Relaxed surfaces of Co16BSi7P8 (P1)

Miller indices refer to the conventional cell with roughly a = 6.4 Å, b = 5.6 Å, c = 9.9 Å, alpha = 90.0°, beta = 90.1°, gamma = 90.0°. A slab's termination, or an adsorbate's site, needn't be the most stable one. Unless it was free, the lattice is the bulk crystal's, which may come from another functional.

A (012) slab with H2O added as an adsorbate (3 B, 48 Co, 2 H, 1 O, 24 P and 21 Si atoms), relaxed in r2SCAN with the first 48 atoms held:
99
Lattice="6.3573 0 0 0.0032 14.9793 0 0 0 24.4948" pbc="T T F"
Si 2.408 13.18 5.844
P 5.513 5.406 5.871
Si 2.416 5.961 5.891
P 5.623 12.918 5.858
P 5.553 8.79 6.214
P 5.54 1.302 6.255
Si 2.414 8.526 6.41
Si 2.443 0.993 6.506
Co 0.533 7.057 6.512
Co 4.253 7.069 6.496
Co 4.258 14.524 6.5
Co 0.579 14.578 6.543
Co 2.331 10.836 6.609
Co 5.648 10.879 6.594
Co 5.459 3.399 6.684
Co 2.521 3.303 6.817
Co 0.665 1.691 7.987
Co 4.112 1.725 7.961
Co 2.486 5.397 8.04
Co 0.668 9.13 7.984
Co 4.127 9.17 7.97
Co 2.238 12.972 8.037
B 3.985 3.79 8.113
P 0.818 3.878 8.063
Co 5.488 5.409 8.068
P 0.838 11.293 8.095
Si 3.955 11.435 8.068
Co 5.713 12.93 8.061
P 0.845 6.956 8.634
P 0.841 14.536 8.722
Si 3.954 14.469 8.717
Si 3.956 6.987 8.771
Si 2.43 1.437 9.494
Si 2.408 8.911 9.492
P 5.504 1.327 9.557
P 5.554 8.809 9.556
P 5.505 4.501 10.026
Si 2.446 4.4 10.092
P 5.531 12.035 10.064
Co 0.675 2.914 10.225
Co 4.099 2.909 10.233
Co 5.703 6.675 10.242
Co 0.686 10.426 10.234
Co 4.105 10.416 10.232
Si 2.424 11.947 10.157
Co 5.619 14.203 10.24
Co 2.26 6.651 10.251
Co 2.353 14.188 10.26
Co 2.509 1.211 11.729
Co 0.686 4.959 11.689
Co 4.112 4.983 11.718
Co 2.284 8.762 11.737
Co 0.679 12.498 11.726
Co 4.102 12.614 11.731
B 3.938 14.648 11.722
Co 5.44 1.171 11.796
Si 3.954 7.232 11.809
Co 5.668 8.747 11.752
P 0.831 7.152 11.903
P 0.818 14.719 11.895
P 0.837 2.779 12.347
P 0.836 10.356 12.387
Si 3.963 2.817 12.53
Si 3.962 10.282 12.529
Si 2.395 4.739 13.213
P 5.585 4.616 13.293
Si 2.427 12.243 13.25
P 5.527 12.159 13.327
Si 2.475 0.26 13.73
P 5.528 0.348 13.911
Co 0.682 6.231 13.886
Co 4.146 6.199 13.902
Si 2.452 7.761 13.914
P 5.535 7.873 13.903
Co 0.711 13.754 13.922
Co 2.225 2.524 13.965
Co 5.753 2.504 14.003
Co 2.202 10.042 13.974
Co 5.766 10.026 13.953
Co 4.084 13.668 14.137
Co 3.952 1.011 15.285
Co 0.758 8.287 15.346
Co 0.917 0.782 15.392
Co 2.102 4.63 15.448
Si 3.94 3.256 15.517
Co 5.836 4.595 15.457
Co 4.07 8.03 15.52
Co 5.828 12.064 15.45
Co 2.094 12.184 15.485
B 3.964 12.164 15.6
P 0.845 2.89 15.75
P 0.827 10.387 15.722
Si 3.958 5.803 16.094
P 0.806 6.265 16.098
Si 2.824 14.252 16.052
P 0.521 13.767 16.174
H 4.358 10.166 16.687
O 4 9.302 16.994
H 3.074 9.488 17.21

A (012) slab with H2O added as an adsorbate (3 B, 48 Co, 2 H, 1 O, 24 P and 21 Si atoms), relaxed in r2SCAN with the first 48 atoms held:
99
Lattice="6.3573 0 0 0.0032 14.9793 0 0 0 24.4948" pbc="T T F"
Si 3.95 5.69 5.894
P 0.786 6.295 5.888
P 0.806 13.55 5.911
Si 3.954 13.745 5.881
P 0.806 2.844 6.249
P 0.805 10.538 6.306
Si 3.934 3.178 6.438
Co 2.084 4.615 6.527
Co 5.822 4.593 6.541
Co 5.418 12.048 6.55
Co 2.514 12.067 6.548
Co 0.741 0.724 6.618
Co 0.757 8.361 6.643
Co 4.022 0.905 6.688
Co 4.014 8.528 6.748
B 3.947 10.57 6.956
Co 2.225 2.493 7.999
Co 5.732 2.521 8.013
Co 4.128 6.225 8.036
Co 2.299 10.018 7.983
Co 5.65 10.036 8.005
Co 0.641 13.666 8.05
Si 2.416 0.222 8.144
P 5.532 0.369 8.135
Co 0.676 6.235 8.084
Si 2.412 7.753 8.1
P 5.547 7.879 8.101
Co 4.122 13.734 8.117
P 5.547 4.627 8.707
P 5.5 12.124 8.706
Si 2.402 4.729 8.771
Si 2.426 12.234 8.769
Si 3.949 2.805 9.492
Si 3.947 10.287 9.547
P 0.834 10.354 9.541
P 0.839 2.774 9.629
P 0.833 7.141 10.077
B 3.925 14.638 10.057
P 0.827 14.701 10.11
Co 2.475 1.195 10.245
Co 5.484 1.204 10.233
Si 3.948 7.244 10.18
Co 5.69 8.752 10.25
Co 0.692 4.964 10.271
Co 4.088 5 10.274
Co 2.259 8.762 10.263
Co 0.683 12.497 10.259
Co 4.084 12.599 10.3
Co 2.366 14.197 11.721
Co 5.606 14.191 11.711
Co 0.673 2.915 11.785
Co 4.086 2.918 11.789
Co 2.22 6.679 11.771
Co 5.718 6.683 11.768
Co 0.701 10.419 11.77
Co 4.104 10.415 11.764
Si 2.425 11.95 11.825
Si 2.422 4.42 11.908
P 5.544 12.023 11.914
P 5.515 4.503 11.955
P 5.512 1.294 12.387
P 5.568 8.81 12.412
Si 2.417 1.42 12.528
Si 2.406 8.925 12.527
Si 3.947 7 13.232
Si 3.975 14.418 13.284
P 0.815 14.533 13.252
P 0.822 6.946 13.461
B 3.998 3.726 13.789
P 0.774 3.862 13.921
P 0.831 11.296 13.905
Si 3.96 11.459 13.901
Co 5.725 12.934 13.915
Co 2.22 12.976 13.932
Co 0.601 1.673 14.011
Co 4.163 1.658 13.998
Co 2.405 5.406 13.962
Co 5.488 5.402 13.953
Co 0.658 9.147 14.03
Co 4.163 9.188 14.005
Co 2.51 3.125 15.041
Co 5.393 3.39 15.346
Si 2.479 8.564 15.432
Co 2.357 10.86 15.355
Co 5.618 10.881 15.384
Co 0.564 14.563 15.448
Si 2.447 0.886 15.475
Co 4.223 7.062 15.49
Co 4.276 14.504 15.495
Co 0.578 7.18 15.607
Si 3.611 4.859 15.728
P 5.533 1.274 15.778
P 5.494 8.797 15.776
P 5.626 12.894 16.131
Si 2.401 13.231 16.127
P 5.737 5.401 16.214
H 2.228 7.07 17.659
O 1.264 7.165 17.711
H 0.939 6.351 18.122

A (012) slab with H2O added as an adsorbate (3 B, 48 Co, 2 H, 1 O, 24 P and 21 Si atoms), relaxed in r2SCAN with the first 48 atoms held:
99
Lattice="6.3573 0 0 0.0032 14.9793 0 0 0 24.4948" pbc="T T F"
Si 2.408 13.18 5.844
P 5.513 5.406 5.871
Si 2.416 5.961 5.891
P 5.623 12.918 5.858
P 5.553 8.79 6.214
P 5.54 1.302 6.255
Si 2.414 8.526 6.41
Si 2.443 0.993 6.506
Co 0.533 7.057 6.512
Co 4.253 7.069 6.496
Co 4.258 14.524 6.5
Co 0.579 14.578 6.543
Co 2.331 10.836 6.609
Co 5.648 10.879 6.594
Co 5.459 3.399 6.684
Co 2.521 3.303 6.817
Co 0.665 1.691 7.987
Co 4.112 1.725 7.961
Co 2.486 5.397 8.04
Co 0.668 9.13 7.984
Co 4.127 9.17 7.97
Co 2.238 12.972 8.037
B 3.985 3.79 8.113
P 0.818 3.878 8.063
Co 5.488 5.409 8.068
P 0.838 11.293 8.095
Si 3.955 11.435 8.068
Co 5.713 12.93 8.061
P 0.845 6.956 8.634
P 0.841 14.536 8.722
Si 3.954 14.469 8.717
Si 3.956 6.987 8.771
Si 2.43 1.437 9.494
Si 2.408 8.911 9.492
P 5.504 1.327 9.557
P 5.554 8.809 9.556
P 5.505 4.501 10.026
Si 2.446 4.4 10.092
P 5.531 12.035 10.064
Co 0.675 2.914 10.225
Co 4.099 2.909 10.233
Co 5.703 6.675 10.242
Co 0.686 10.426 10.234
Co 4.105 10.416 10.232
Si 2.424 11.947 10.157
Co 5.619 14.203 10.24
Co 2.26 6.651 10.251
Co 2.353 14.188 10.26
Co 0.699 4.955 11.703
Co 4.093 4.992 11.733
Co 2.249 8.771 11.739
Co 0.693 12.498 11.716
Co 4.083 12.575 11.678
Co 2.493 1.199 11.762
Co 5.466 1.195 11.791
Si 3.947 7.255 11.81
Co 5.693 8.758 11.763
P 0.83 7.14 11.908
B 3.917 14.621 11.894
P 0.828 14.715 11.883
P 0.847 2.771 12.354
P 0.829 10.375 12.411
Si 3.951 2.809 12.535
Si 3.943 10.267 12.461
Si 2.424 12.279 13.219
P 5.573 4.628 13.295
Si 2.394 4.731 13.26
P 5.519 12.15 13.268
Si 2.415 0.227 13.857
P 5.537 0.378 13.878
Co 0.676 6.241 13.904
Co 4.158 6.237 13.911
Si 2.428 7.759 13.917
P 5.552 7.893 13.908
Co 0.643 13.672 13.939
Co 4.129 13.74 13.861
Co 2.217 2.501 14.014
Co 5.746 2.531 13.995
Co 2.283 10.029 14.013
Co 5.649 10.046 13.999
B 3.948 10.674 14.887
Co 4.018 0.921 15.303
Co 0.745 0.733 15.382
Co 4.046 8.237 15.445
Co 0.754 8.358 15.358
Co 2.515 12.069 15.437
Co 5.434 12.058 15.427
Co 2.086 4.625 15.492
Co 5.808 4.617 15.461
Si 3.934 3.224 15.558
P 0.802 10.547 15.706
P 0.798 2.86 15.755
Si 3.931 5.881 16.078
P 0.785 6.294 16.109
P 0.806 13.563 16.084
Si 3.969 13.748 16.096
H 3.737 10.023 17.171
O 3.805 9.058 17.273
H 2.944 8.772 17.608

A (012) slab (3 B, 48 Co, 24 P and 21 Si atoms), relaxed in r2SCAN with the first 48 atoms held:
96
Lattice="6.3573 0 0 0.0032 14.9793 0 0 0 24.4948" pbc="T T F"
Si 2.408 13.18 5.844
P 5.513 5.406 5.871
Si 2.416 5.961 5.891
P 5.623 12.918 5.858
P 5.553 8.79 6.214
P 5.54 1.302 6.255
Si 2.414 8.526 6.41
Si 2.443 0.993 6.506
Co 0.533 7.057 6.512
Co 4.253 7.069 6.496
Co 4.258 14.524 6.5
Co 0.579 14.578 6.543
Co 2.331 10.836 6.609
Co 5.648 10.879 6.594
Co 5.459 3.399 6.684
Co 2.521 3.303 6.817
Co 0.665 1.691 7.987
Co 4.112 1.725 7.961
Co 2.486 5.397 8.04
Co 0.668 9.13 7.984
Co 4.127 9.17 7.97
Co 2.238 12.972 8.037
B 3.985 3.79 8.113
P 0.818 3.878 8.063
Co 5.488 5.409 8.068
P 0.838 11.293 8.095
Si 3.955 11.435 8.068
Co 5.713 12.93 8.061
P 0.845 6.956 8.634
P 0.841 14.536 8.722
Si 3.954 14.469 8.717
Si 3.956 6.987 8.771
Si 2.43 1.437 9.494
Si 2.408 8.911 9.492
P 5.504 1.327 9.557
P 5.554 8.809 9.556
P 5.505 4.501 10.026
Si 2.446 4.4 10.092
P 5.531 12.035 10.064
Co 0.675 2.914 10.225
Co 4.099 2.909 10.233
Co 5.703 6.675 10.242
Co 0.686 10.426 10.234
Co 4.105 10.416 10.232
Si 2.424 11.947 10.157
Co 5.619 14.203 10.24
Co 2.26 6.651 10.251
Co 2.353 14.188 10.26
Co 2.51 1.21 11.731
Co 0.685 4.958 11.689
Co 4.111 4.985 11.719
Co 2.278 8.765 11.733
Co 0.679 12.501 11.725
Co 4.102 12.613 11.732
B 3.938 14.646 11.727
Co 5.441 1.17 11.798
Si 3.954 7.238 11.804
Co 5.674 8.75 11.75
P 0.83 7.149 11.898
P 0.818 14.719 11.894
P 0.838 2.779 12.348
P 0.837 10.36 12.392
Si 3.964 2.817 12.53
Si 3.963 10.279 12.528
Si 2.396 4.74 13.215
P 5.583 4.617 13.294
Si 2.426 12.238 13.25
P 5.529 12.159 13.325
Si 2.476 0.263 13.736
P 5.529 0.35 13.914
Co 0.682 6.229 13.885
Co 4.147 6.202 13.903
Si 2.432 7.761 13.892
P 5.553 7.88 13.895
Co 0.715 13.759 13.921
Co 2.226 2.527 13.967
Co 5.755 2.505 14.004
Co 2.212 10.04 13.979
Co 5.76 10.029 13.961
Co 4.084 13.67 14.132
Co 3.955 1.015 15.286
Co 0.915 0.786 15.393
Co 4.047 8.075 15.435
Co 0.766 8.287 15.351
Co 5.835 12.062 15.443
Si 3.941 3.265 15.52
Co 2.104 4.636 15.45
Co 5.835 4.597 15.457
Co 2.098 12.181 15.485
B 3.965 12.115 15.572
P 0.839 10.376 15.725
P 0.847 2.895 15.75
Si 3.961 5.829 16.095
P 0.8 6.267 16.102
Si 2.843 14.248 16.059
P 0.536 13.767 16.17

A (012) slab with NH3 added as an adsorbate (3 B, 48 Co, 3 H, 1 N, 24 P and 21 Si atoms), relaxed in r2SCAN with the first 48 atoms held:
100
Lattice="6.3573 0 0 0.0032 14.9793 0 0 0 24.4948" pbc="T T F"
Si 2.408 13.18 5.844
P 5.513 5.406 5.871
Si 2.416 5.961 5.891
P 5.623 12.918 5.858
P 5.553 8.79 6.214
P 5.54 1.302 6.255
Si 2.414 8.526 6.41
Si 2.443 0.993 6.506
Co 0.533 7.057 6.512
Co 4.253 7.069 6.496
Co 4.258 14.524 6.5
Co 0.579 14.578 6.543
Co 2.331 10.836 6.609
Co 5.648 10.879 6.594
Co 5.459 3.399 6.684
Co 2.521 3.303 6.817
Co 0.665 1.691 7.987
Co 4.112 1.725 7.961
Co 2.486 5.397 8.04
Co 0.668 9.13 7.984
Co 4.127 9.17 7.97
Co 2.238 12.972 8.037
B 3.985 3.79 8.113
P 0.818 3.878 8.063
Co 5.488 5.409 8.068
P 0.838 11.293 8.095
Si 3.955 11.435 8.068
Co 5.713 12.93 8.061
P 0.845 6.956 8.634
P 0.841 14.536 8.722
Si 3.954 14.469 8.717
Si 3.956 6.987 8.771
Si 2.43 1.437 9.494
Si 2.408 8.911 9.492
P 5.504 1.327 9.557
P 5.554 8.809 9.556
P 5.505 4.501 10.026
Si 2.446 4.4 10.092
P 5.531 12.035 10.064
Co 0.675 2.914 10.225
Co 4.099 2.909 10.233
Co 5.703 6.675 10.242
Co 0.686 10.426 10.234
Co 4.105 10.416 10.232
Si 2.424 11.947 10.157
Co 5.619 14.203 10.24
Co 2.26 6.651 10.251
Co 2.353 14.188 10.26
Co 0.698 4.956 11.703
Co 4.094 4.992 11.731
Co 2.249 8.772 11.741
Co 0.695 12.498 11.716
Co 4.081 12.574 11.678
Co 2.494 1.2 11.76
Co 5.466 1.195 11.791
Si 3.947 7.254 11.812
Co 5.693 8.758 11.763
P 0.831 7.141 11.91
B 3.916 14.621 11.893
P 0.828 14.716 11.882
P 0.847 2.771 12.353
P 0.83 10.375 12.413
Si 3.952 2.809 12.534
Si 3.941 10.266 12.463
Si 2.423 12.28 13.221
P 5.574 4.629 13.295
Si 2.394 4.73 13.256
P 5.519 12.149 13.264
Si 2.416 0.225 13.855
P 5.538 0.381 13.878
Co 0.678 6.241 13.904
Co 4.153 6.234 13.91
Si 2.432 7.761 13.928
P 5.55 7.89 13.907
Co 0.641 13.675 13.936
Co 4.132 13.742 13.857
Co 2.217 2.5 14.012
Co 5.747 2.532 13.994
Co 2.283 10.03 14.023
Co 5.648 10.046 13.997
B 3.947 10.678 14.894
Co 4.018 0.923 15.301
Co 0.747 0.734 15.381
Co 0.746 8.354 15.362
Co 2.509 12.075 15.436
Co 5.434 12.063 15.422
Co 2.089 4.625 15.488
Co 5.809 4.615 15.46
Co 4.067 8.215 15.476
Si 3.935 3.226 15.556
P 0.791 10.55 15.712
P 0.801 2.86 15.752
Si 3.932 5.887 16.082
P 0.785 6.29 16.109
P 0.803 13.564 16.082
Si 3.969 13.749 16.092
N 3.984 9.071 17.281
H 4.583 9.893 17.313
H 3.032 9.382 17.454
H 4.257 8.445 18.029

A (012) slab with NH3 added as an adsorbate (3 B, 48 Co, 3 H, 1 N, 24 P and 21 Si atoms), relaxed in r2SCAN with the first 48 atoms held:
100
Lattice="6.3573 0 0 0.0032 14.9793 0 0 0 24.4948" pbc="T T F"
Si 3.95 5.69 5.894
P 0.786 6.295 5.888
P 0.806 13.55 5.911
Si 3.954 13.745 5.881
P 0.806 2.844 6.249
P 0.805 10.538 6.306
Si 3.934 3.178 6.438
Co 2.084 4.615 6.527
Co 5.822 4.593 6.541
Co 5.418 12.048 6.55
Co 2.514 12.067 6.548
Co 0.741 0.724 6.618
Co 0.757 8.361 6.643
Co 4.022 0.905 6.688
Co 4.014 8.528 6.748
B 3.947 10.57 6.956
Co 2.225 2.493 7.999
Co 5.732 2.521 8.013
Co 4.128 6.225 8.036
Co 2.299 10.018 7.983
Co 5.65 10.036 8.005
Co 0.641 13.666 8.05
Si 2.416 0.222 8.144
P 5.532 0.369 8.135
Co 0.676 6.235 8.084
Si 2.412 7.753 8.1
P 5.547 7.879 8.101
Co 4.122 13.734 8.117
P 5.547 4.627 8.707
P 5.5 12.124 8.706
Si 2.402 4.729 8.771
Si 2.426 12.234 8.769
Si 3.949 2.805 9.492
Si 3.947 10.287 9.547
P 0.834 10.354 9.541
P 0.839 2.774 9.629
P 0.833 7.141 10.077
B 3.925 14.638 10.057
P 0.827 14.701 10.11
Co 2.475 1.195 10.245
Co 5.484 1.204 10.233
Si 3.948 7.244 10.18
Co 5.69 8.752 10.25
Co 0.692 4.964 10.271
Co 4.088 5 10.274
Co 2.259 8.762 10.263
Co 0.683 12.497 10.259
Co 4.084 12.599 10.3
Co 5.699 6.686 11.74
Co 2.382 14.201 11.726
Co 5.596 14.196 11.72
Co 0.674 2.921 11.781
Co 4.092 2.912 11.771
Co 2.247 6.661 11.767
Co 0.703 10.425 11.771
Co 4.096 10.419 11.77
Si 2.424 11.957 11.834
Si 2.428 4.402 11.9
P 5.539 12.025 11.922
P 5.507 4.502 11.961
P 5.514 1.306 12.405
P 5.544 8.813 12.423
Si 2.433 1.433 12.527
Si 2.404 8.914 12.531
Si 3.953 7.005 13.247
Si 3.977 14.448 13.306
P 0.82 14.543 13.251
P 0.82 6.936 13.392
B 4.004 3.777 13.858
P 0.801 3.875 13.932
Co 5.479 5.417 13.924
P 0.838 11.29 13.898
Si 3.951 11.45 13.924
Co 5.726 12.937 13.924
Co 2.22 12.982 13.95
Co 0.646 1.678 13.993
Co 4.153 1.705 14.019
Co 2.485 5.382 13.992
Co 0.654 9.133 14.009
Co 4.124 9.186 14.027
Co 2.518 3.215 15.081
Co 5.455 3.414 15.335
Co 2.328 10.858 15.391
Co 5.647 10.895 15.396
Si 2.45 0.992 15.491
Co 0.512 7.085 15.502
Co 4.257 7.093 15.511
Co 4.268 14.528 15.514
Co 0.584 14.582 15.451
Si 2.408 8.564 15.633
P 5.55 1.312 15.741
P 5.543 8.813 15.774
P 5.526 5.44 16.14
Si 2.398 6.082 16.112
P 5.637 12.924 16.133
Si 2.406 13.18 16.147
H 3.227 4.431 17.736
H 1.567 4.49 17.808
N 2.417 5.054 17.758
H 2.473 5.646 18.584
